Relaxed structures: P63/mmc Lu(10-11) on P63/m Ti3Se4(10-10)

5 cells of Lu(10-11) on 3 of Ti3Se4(10-10), with [1-543] along [1-213]; the film is strained by −0.4% and −3.1% in the plane and +1.2% along its normal. The learned potential PET-MAD placed the film on the substrate, for up to three pairs of terminations. DFT then relaxed up to 6 Å on each side of the interface, with the rest of the substrate held and the rest of the film rigid, and the same atoms of each slab alone.

The interface (Lu50Se48Ti36), relaxed in r2SCAN+rVV10:
134
Lattice="3.568 9.8573 0 -10.704 0 0 0 0 40.96" pbc="T T F"
Ti -8.022 5.456 6.533
Ti -4.454 5.456 6.533
Ti -0.886 5.456 6.533
Se -8.029 3.107 6.791
Se -4.461 3.107 6.791
Se -0.893 3.107 6.791
Se -6.24 6.734 7.644
Se -2.672 6.734 7.644
Se 0.896 6.734 7.644
Ti -6.242 4.183 8.344
Ti -2.674 4.183 8.344
Ti 0.894 4.183 8.344
Se -9.814 1.992 9.824
Se -6.246 1.992 9.824
Se -2.678 1.992 9.824
Se -8.029 4.961 10.11
Se -4.461 4.961 10.11
Se -0.893 4.961 10.11
Ti -6.242 6.846 10.338
Ti -2.674 6.846 10.338
Ti 0.894 6.846 10.338
Se -4.46 8.645 10.255
Se -0.892 8.645 10.255
Se 2.676 8.645 10.255
Ti -8.028 1.151 11.411
Ti -4.46 1.151 11.411
Ti -0.892 1.151 11.411
Ti -6.244 3.812 11.613
Ti -2.676 3.812 11.613
Ti 0.892 3.812 11.613
Ti -4.46 7.984 12.733
Ti -0.892 7.984 12.733
Ti 2.676 7.984 12.733
Se -6.244 6.175 12.791
Se -2.676 6.175 12.791
Se 0.892 6.175 12.791
Se -9.812 0 12.941
Se -6.244 0 12.941
Se -2.676 0 12.941
Se -8.028 2.958 13.21
Se -4.46 2.958 13.21
Se -0.892 2.958 13.21
Ti -8.028 0.756 14.667
Ti -4.46 0.756 14.667
Ti -0.892 0.756 14.667
Se -4.46 8.146 15.368
Se -0.892 8.146 15.368
Se 2.676 8.146 15.368
Se -9.812 1.712 16.205
Se -6.244 1.712 16.205
Se -2.676 1.712 16.205
Ti -6.244 9.101 16.906
Ti -2.676 9.101 16.906
Ti 0.892 9.101 16.906
Se -6.251 6.899 18.398
Se -2.715 6.912 18.387
Se 0.874 6.858 18.395
Se -4.464 0.011 18.643
Se -0.9 0.047 18.603
Se -8.034 0.063 18.596
Se -8.03 3.779 18.661
Se -4.478 3.772 18.715
Se -0.943 3.769 18.705
Ti -9.832 1.953 18.777
Ti -6.239 1.92 18.852
Ti -2.719 1.914 18.885
Ti -8.026 6.078 19.989
Ti -4.469 6.132 20.022
Ti -0.961 6.105 20.022
Ti 0.969 8.729 20.102
Ti -6.226 8.815 20.083
Ti -2.747 8.793 20.11
Ti -4.406 3.032 21.1
Ti -8.14 3.207 21.068
Ti -0.998 3.188 21.122
Se -9.884 1.388 21.212
Se -2.657 1.236 21.387
Se -6.326 1.309 21.37
Se -2.762 4.976 21.58
Se -6.223 4.792 21.714
Se 0.825 4.972 21.706
Se 2.782 7.899 21.783
Se -0.859 8.007 21.751
Se -4.493 8.053 21.819
Lu -9.924 0.068 23.553
Lu -1.213 6.026 23.646
Lu -6.993 2.535 23.818
Lu 1.143 8.528 23.838
Lu -1.902 9.611 23.819
Lu -4.321 4.589 23.865
Lu -7.675 5.791 23.856
Lu -2.441 1.922 24.071
Lu 0.612 3.431 24.081
Lu -4.443 7.572 24.5
Lu -7.789 0.304 26.331
Lu -4.88 2.172 26.317
Lu 0.815 6.139 26.344
Lu -2.056 4.181 26.414
Lu -7.129 8.076 26.366
Lu -0.163 1.473 26.652
Lu -7.991 3.557 26.747
Lu -2.194 7.465 26.678
Lu -5.233 5.418 26.813
Lu 0.515 9.469 26.777
Lu -5.511 0.032 28.992
Lu -2.657 2.003 28.992
Lu 0.198 3.975 28.992
Lu -7.652 5.946 28.992
Lu -4.797 7.918 28.992
Lu -8.574 1.333 29.432
Lu -5.719 3.305 29.432
Lu -2.865 5.276 29.432
Lu -0.01 7.248 29.432
Lu 2.844 9.219 29.432
Lu -0.44 1.9 31.61
Lu -8.29 3.871 31.61
Lu -5.435 5.843 31.61
Lu -2.581 7.814 31.61
Lu 0.274 9.785 31.61
Lu -6.341 1.233 32.09
Lu -3.487 3.205 32.09
Lu -0.632 5.176 32.09
Lu 2.222 7.148 32.09
Lu -5.627 9.119 32.09
Lu -8.912 1.767 34.141
Lu -6.058 3.739 34.141
Lu -3.203 5.71 34.141
Lu -0.349 7.682 34.141
Lu 2.505 9.653 34.141
Lu -4.08 1.131 34.612
Lu -1.225 3.102 34.612
Lu 1.629 5.074 34.612
Lu -6.221 7.045 34.612
Lu -3.366 9.017 34.612

The strained slab of P63/mmc Lu(10-11) alone (Lu50), relaxed in r2SCAN+rVV10:
50
Lattice="3.568 9.8573 0 -10.704 0 0 0 0 24" pbc="T T F"
Lu -5.694 0.555 6.538
Lu -2.84 2.527 6.537
Lu 0.015 4.497 6.538
Lu -7.835 6.469 6.538
Lu -4.98 8.441 6.538
Lu 0.171 1.22 7
Lu -7.679 3.192 7
Lu -4.825 5.163 7.001
Lu -1.97 7.134 6.999
Lu 0.884 9.107 7
Lu -7.997 0.723 9.096
Lu -5.142 2.694 9.096
Lu -2.288 4.666 9.096
Lu 0.566 6.638 9.096
Lu -7.283 8.609 9.096
Lu -2.087 1.39 9.543
Lu 0.767 3.361 9.543
Lu -7.082 5.333 9.543
Lu -4.228 7.305 9.543
Lu -1.374 9.276 9.543
Lu -10.266 0.883 11.781
Lu -7.412 2.855 11.781
Lu -4.558 4.826 11.781
Lu -1.703 6.798 11.781
Lu 1.151 8.769 11.781
Lu -4.349 1.553 12.221
Lu -1.495 3.524 12.221
Lu 1.359 5.496 12.221
Lu -6.49 7.467 12.221
Lu -3.636 9.439 12.221
Lu -1.779 0.987 14.399
Lu -9.629 2.958 14.399
Lu -6.774 4.93 14.399
Lu -3.92 6.901 14.399
Lu -1.066 8.873 14.399
Lu -6.582 1.653 14.88
Lu -3.728 3.625 14.88
Lu -0.873 5.596 14.88
Lu 1.981 7.567 14.88
Lu -5.869 9.539 14.88
Lu -4.011 1.119 16.93
Lu -1.156 3.09 16.93
Lu 1.698 5.062 16.93
Lu -6.152 7.033 16.93
Lu -3.297 9.005 16.93
Lu -8.843 1.756 17.401
Lu -5.989 3.727 17.401
Lu -3.134 5.698 17.401
Lu -0.28 7.67 17.401
Lu 2.574 9.641 17.401

The interface (Lu50Se48Ti36), relaxed in r2SCAN+rVV10:
134
Lattice="3.568 9.8573 0 -10.704 0 0 0 0 40.32" pbc="T T F"
Se -9.812 1.861 6.547
Se -6.244 1.861 6.547
Se -2.676 1.861 6.547
Se -8.029 4.933 6.591
Se -4.461 4.933 6.591
Se -0.893 4.933 6.591
Se -4.462 8.451 6.951
Se -0.894 8.451 6.951
Se 2.674 8.451 6.951
Ti -6.245 6.661 7.313
Ti -2.677 6.661 7.313
Ti 0.891 6.661 7.313
Ti -8.03 0.998 8.095
Ti -4.462 0.998 8.095
Ti -0.894 0.998 8.095
Ti -6.246 3.801 8.177
Ti -2.678 3.801 8.177
Ti 0.89 3.801 8.177
Ti -4.46 7.875 9.473
Ti -0.892 7.875 9.473
Ti 2.676 7.875 9.473
Se -6.246 9.776 9.641
Se -2.678 9.776 9.641
Se 0.89 9.776 9.641
Se -6.246 6.035 9.683
Se -2.678 6.035 9.683
Se 0.89 6.035 9.683
Se -8.031 2.919 9.789
Se -4.463 2.919 9.789
Se -0.895 2.919 9.789
Ti -8.028 0.756 11.345
Ti -4.46 0.756 11.345
Ti -0.892 0.756 11.345
Se -4.46 8.146 12.046
Se -0.892 8.146 12.046
Se 2.676 8.146 12.046
Se -9.812 1.712 12.882
Se -6.244 1.712 12.882
Se -2.676 1.712 12.882
Ti -6.244 9.101 13.583
Ti -2.676 9.101 13.583
Ti 0.892 9.101 13.583
Se -6.244 6.899 15.041
Se -2.676 6.899 15.041
Se 0.892 6.899 15.041
Se -8.028 0 15.309
Se -4.46 0 15.309
Se -0.892 0 15.309
Ti -9.812 1.873 15.518
Ti -6.244 1.873 15.518
Ti -2.676 1.873 15.518
Se -8.028 3.682 15.459
Se -4.46 3.682 15.459
Se -0.892 3.682 15.459
Ti -4.464 6.069 16.607
Ti -0.85 6.043 16.675
Ti -8.031 6.062 16.652
Ti -6.231 8.729 16.825
Ti -2.639 8.71 16.827
Ti 0.844 8.705 16.867
Ti -4.508 3.065 17.821
Ti -8.024 3.05 17.898
Se -9.788 1.245 18.017
Se -2.691 1.31 18.044
Ti -0.84 3.075 17.993
Se -6.262 1.26 18.066
Se -6.235 4.874 18.122
Se -2.738 4.903 18.124
Se 0.981 4.9 18.264
Se -4.435 7.888 18.409
Se 2.694 7.902 18.422
Se -0.932 7.82 18.507
Ti -0.964 5.395 19.799
Ti -4.577 5.676 19.798
Ti -7.623 5.745 19.96
Ti -3.249 3.234 20.086
Ti -6.231 3.079 20.238
Ti -9.232 3.743 20.61
Se -0.863 2.77 21.008
Se -4.174 1.119 21.199
Se 0.899 6.431 21.207
Se -6.071 7.226 21.305
Se -8.129 1.528 21.519
Se -2.771 5.429 21.691
Lu -3.05 2.857 23.124
Lu -0.222 4.828 23.117
Lu -5.147 8.922 23.149
Lu -5.947 0.966 23.202
Lu -8.05 6.775 23.203
Lu -5.123 5.438 23.288
Lu 0.117 1.651 23.371
Lu 0.667 9.446 23.361
Lu -7.874 3.524 23.594
Lu -2.198 7.456 23.612
Lu 3.174 9.031 25.64
Lu -5.356 3.098 25.74
Lu -2.538 5.029 25.797
Lu 0.337 7.015 25.766
Lu -8.225 1.077 25.859
Lu -2.289 1.748 26.07
Lu 0.544 3.699 26.124
Lu -7.305 5.698 26.148
Lu -4.488 7.616 26.081
Lu -1.543 9.649 26.108
Lu 0.202 1.279 28.394
Lu -7.648 3.25 28.394
Lu -4.793 5.222 28.394
Lu -1.939 7.193 28.394
Lu 0.915 9.165 28.394
Lu -4.585 1.948 28.833
Lu -1.731 3.92 28.833
Lu 1.123 5.891 28.833
Lu -6.726 7.863 28.833
Lu -3.872 9.834 28.833
Lu -2.015 1.382 31.011
Lu 0.84 3.354 31.011
Lu -7.01 5.325 31.011
Lu -4.156 7.297 31.011
Lu -1.301 9.268 31.011
Lu -9.672 0.077 31.492
Lu -6.818 2.049 31.492
Lu -3.963 4.02 31.492
Lu -1.109 5.992 31.492
Lu 1.745 7.963 31.492
Lu -4.247 1.514 33.542
Lu -1.392 3.486 33.542
Lu 1.462 5.457 33.542
Lu -6.387 7.429 33.542
Lu -3.533 9.4 33.542
Lu -1.229 0.18 34.013
Lu -9.079 2.151 34.013
Lu -6.224 4.123 34.013
Lu -3.37 6.094 34.013
Lu -0.516 8.066 34.013
